Relaxed structures from a DFT study of Cu substituting for Al at the metastable form of the coincidence interface of RuAl(110) with O-terminated α-quartz SiO2(0001)

They can include metastable forms and reference structures, such as a clean host or a free molecule. Learned potentials proposed many of the starting structures, and made any amorphous part.

A slab (Al65CuO72Ru66Si30, net moment 5.9 μB), relaxed in r2SCAN with the first 38 atoms held:
234
Lattice="0 8.4365 0 -14.9137 0 0 0 0 36.83" pbc="T T F"
Si -7.109 1.477 15.143
Si -12.149 1.539 15.18
Si -4.589 5.694 15.153
Si -9.642 5.775 15.157
Si -14.53 5.957 15.245
Si -2.191 1.655 15.305
O -5.841 2.028 15.995
O -3.254 6.054 16.011
O -13.243 0.809 16.136
O -10.845 1.827 16.102
O -10.687 4.999 16.139
O -5.65 5.104 16.231
O -13.221 6.101 16.18
O -8.434 6.204 16.172
O -8.008 0.705 16.287
O -0.905 1.721 16.315
O -3.345 1.263 16.419
O -0.666 5.483 16.441
Al -2.251 5.518 17.443
Al -5.066 1.272 17.483
Al -14.29 1.354 17.501
Ru -9.938 3.483 17.603
Ru -6.444 3.463 17.618
Al -10.987 1.09 17.748
Al -8.128 5.328 17.744
Al -11.145 5.762 17.732
Ru -9.379 7.643 17.661
Ru -12.75 7.711 17.687
Ru -3.587 7.673 17.713
Al -8.199 1.656 17.82
Ru -0.695 3.489 17.815
Al -14.022 5.457 17.786
Ru -6.732 7.784 17.778
Al -2.129 1.328 17.915
Ru -3.637 3.45 17.902
Al -5.231 5.747 17.865
Ru -0.716 7.587 17.907
Ru -12.616 3.34 17.99
O -3.819 2.892 6.539
O -10.692 7.762 6.499
O -8.732 2.831 6.588
O -1.263 7.032 6.573
O -6.333 7.065 6.593
O -13.499 3.03 6.666
O -4.757 2.112 7.598
O -12.022 5.123 7.559
O -2.283 6.343 7.617
O -9.63 2.01 7.651
O -7.227 6.278 7.685
O -12.545 6.458 7.766
Si -13.148 3.913 7.93
Si -11.3 7.562 7.98
Si -8.738 3.276 8.141
Si -3.82 3.349 8.089
Si -6.303 7.537 8.138
Si -1.307 7.548 8.105
O -1.893 0.548 8.484
O -12.091 0.376 8.632
O -4.468 4.712 8.589
O -6.962 0.452 8.654
O -9.456 4.584 8.675
O -14.4 4.665 8.664
O -12.458 2.995 9.099
O -7.485 2.982 9.123
O -2.606 3.001 9.091
O -10.187 7.081 9.074
O -5.052 7.22 9.111
O -0.147 7.214 9.167
Si -12.056 1.57 9.706
Si -2.029 1.615 9.684
Si -4.547 5.822 9.748
Si -6.997 1.593 9.786
Si -14.495 5.814 9.769
Si -9.588 5.758 9.76
O -10.559 1.694 10.328
O -0.613 1.909 10.382
O -8.133 6.031 10.435
O -5.543 1.825 10.46
O -13.072 6.061 10.488
O -3.117 6.085 10.458
O -3.046 1.03 10.81
O -8.038 1.141 10.942
O -13.061 1.202 10.947
O -5.604 5.307 10.861
O -0.611 5.37 10.946
O -10.581 5.281 10.956
Si -9.539 1.323 11.506
Si -4.47 1.254 11.524
Si -7.06 5.505 11.523
Si -14.527 1.446 11.556
Si -12.03 5.562 11.597
Si -2.06 5.598 11.579
O -4.972 8.287 12.148
O -7.488 4.095 12.197
O -2.528 4.18 12.199
O -9.948 8.375 12.235
O -0.192 0.1 12.255
O -12.523 4.219 12.347
O -9.568 2.526 12.596
O -4.302 2.311 12.748
O -14.514 2.57 12.732
O -6.952 6.621 12.694
O -11.963 6.726 12.718
O -1.999 6.704 12.777
Si -8.537 3.542 13.298
Si -3.448 3.535 13.341
Si -5.947 7.715 13.303
Si -10.984 7.83 13.34
Si -13.544 3.64 13.443
Si -1.097 7.883 13.409
O -6.798 0.495 13.922
O -11.862 0.62 13.9
O -4.43 4.652 13.942
O -9.295 4.821 13.919
O -14.431 4.824 14.111
O -2.048 0.527 14.164
O -7.826 2.78 14.526
O -5.089 7.087 14.512
O -2.517 3.05 14.592
O -10.2 7.173 14.587
O -0.129 7.316 14.582
O -12.749 2.947 14.667
Ru -6.613 1.346 19.706
Ru -12.628 1.454 19.655
Ru -3.618 5.542 19.722
Ru -9.618 5.59 19.742
Ru -0.726 5.641 19.749
Ru -0.627 1.334 19.804
Ru -9.634 1.36 19.781
Ru -3.714 1.392 19.791
Al -8.133 3.476 19.764
Ru -12.594 5.538 19.767
Ru -6.675 5.599 19.783
Al -11.115 7.683 19.753
Al -5.127 7.685 19.806
Al -14.215 3.522 19.938
Al -10.998 3.5 19.916
Al -5.221 3.501 19.858
Al -2.125 3.451 19.9
Al -14.034 7.692 19.857
Al -8.156 7.698 19.859
Al -2.237 7.737 19.887
Al -8.11 1.347 21.875
Al -14.079 1.367 21.923
Al -11.136 1.378 21.888
Al -5.176 1.376 21.914
Al -2.175 1.358 21.903
Ru -12.607 3.482 21.934
Ru -9.584 3.465 21.941
Ru -6.669 3.484 21.917
Ru -3.667 3.471 21.935
Al -14.116 5.59 21.9
Al -11.095 5.577 21.897
Al -8.155 5.606 21.904
Al -5.134 5.577 21.877
Al -2.182 5.592 21.922
Ru -12.59 7.69 21.893
Ru -9.646 7.703 21.906
Ru -6.631 7.688 21.916
Ru -3.68 7.695 21.931
Ru -0.67 7.694 21.929
Ru -0.696 3.474 21.984
Ru -12.607 1.366 24.017
Ru -9.624 1.374 24.007
Ru -6.65 1.375 24.018
Ru -3.66 1.364 24.023
Ru -0.686 1.37 24.026
Al -11.116 3.475 24.038
Al -5.149 3.471 24.034
Ru -12.611 5.58 24
Ru -9.623 5.575 24.026
Ru -6.633 5.575 24.012
Ru -3.669 5.589 24.029
Ru -0.686 5.58 24.029
Al -14.093 7.693 24.032
Al -11.136 7.692 24.012
Al -8.137 7.691 24.008
Al -5.154 7.697 24.029
Al -2.166 7.691 24.037
Al -14.088 3.473 24.064
Al -8.124 3.478 24.067
Al -2.194 3.476 24.08
Al -14.119 1.364 26.122
Al -11.123 1.379 26.093
Al -8.114 1.355 26.095
Al -5.172 1.37 26.11
Al -2.166 1.37 26.148
Al -14.096 5.585 26.102
Al -11.14 5.573 26.085
Al -8.089 5.595 26.102
Al -5.166 5.579 26.123
Ru -9.669 7.69 26.105
Ru -6.619 7.699 26.123
Ru -3.66 7.697 26.131
Ru -0.68 7.69 26.148
Ru -12.587 3.472 26.168
Ru -9.566 3.48 26.214
Ru -6.661 3.469 26.206
Ru -3.692 3.47 26.168
Ru -0.681 3.476 26.167
Al -2.191 5.576 26.161
Ru -12.618 7.699 26.152
Al -8.208 7.681 28.024
Ru -9.651 1.346 28.211
Ru -3.727 1.412 28.245
Al -14.097 3.467 28.203
Al -2.156 3.474 28.198
Ru -9.665 5.605 28.198
Al -14.084 7.705 28.216
Al -5.069 7.663 28.239
Al -2.201 7.68 28.171
Ru -6.649 1.292 28.338
Ru -12.594 1.388 28.278
Al -11.014 3.472 28.273
Al -5.26 3.484 28.329
Ru -3.71 5.537 28.295
Ru -12.588 5.565 28.272
Ru -0.633 5.607 28.313
Ru -6.641 5.655 28.317
Al -11.216 7.699 28.275
Ru -0.683 1.334 28.378
Ru -8.076 3.483 28.432
Al -2.194 5.59 30.125
Ru -7.008 7.744 30.104
Al -2.334 1.315 30.16
Al -8.285 5.331 30.244
Ru -9.53 7.708 30.244
Cu -5.011 0.959 30.305
Ru -11.048 1.294 30.276
Al -14.066 1.705 30.278
Al -8.275 1.663 30.277
Ru -12.386 3.48 30.33
Al -14.053 5.256 30.268
Ru -11.049 5.685 30.268
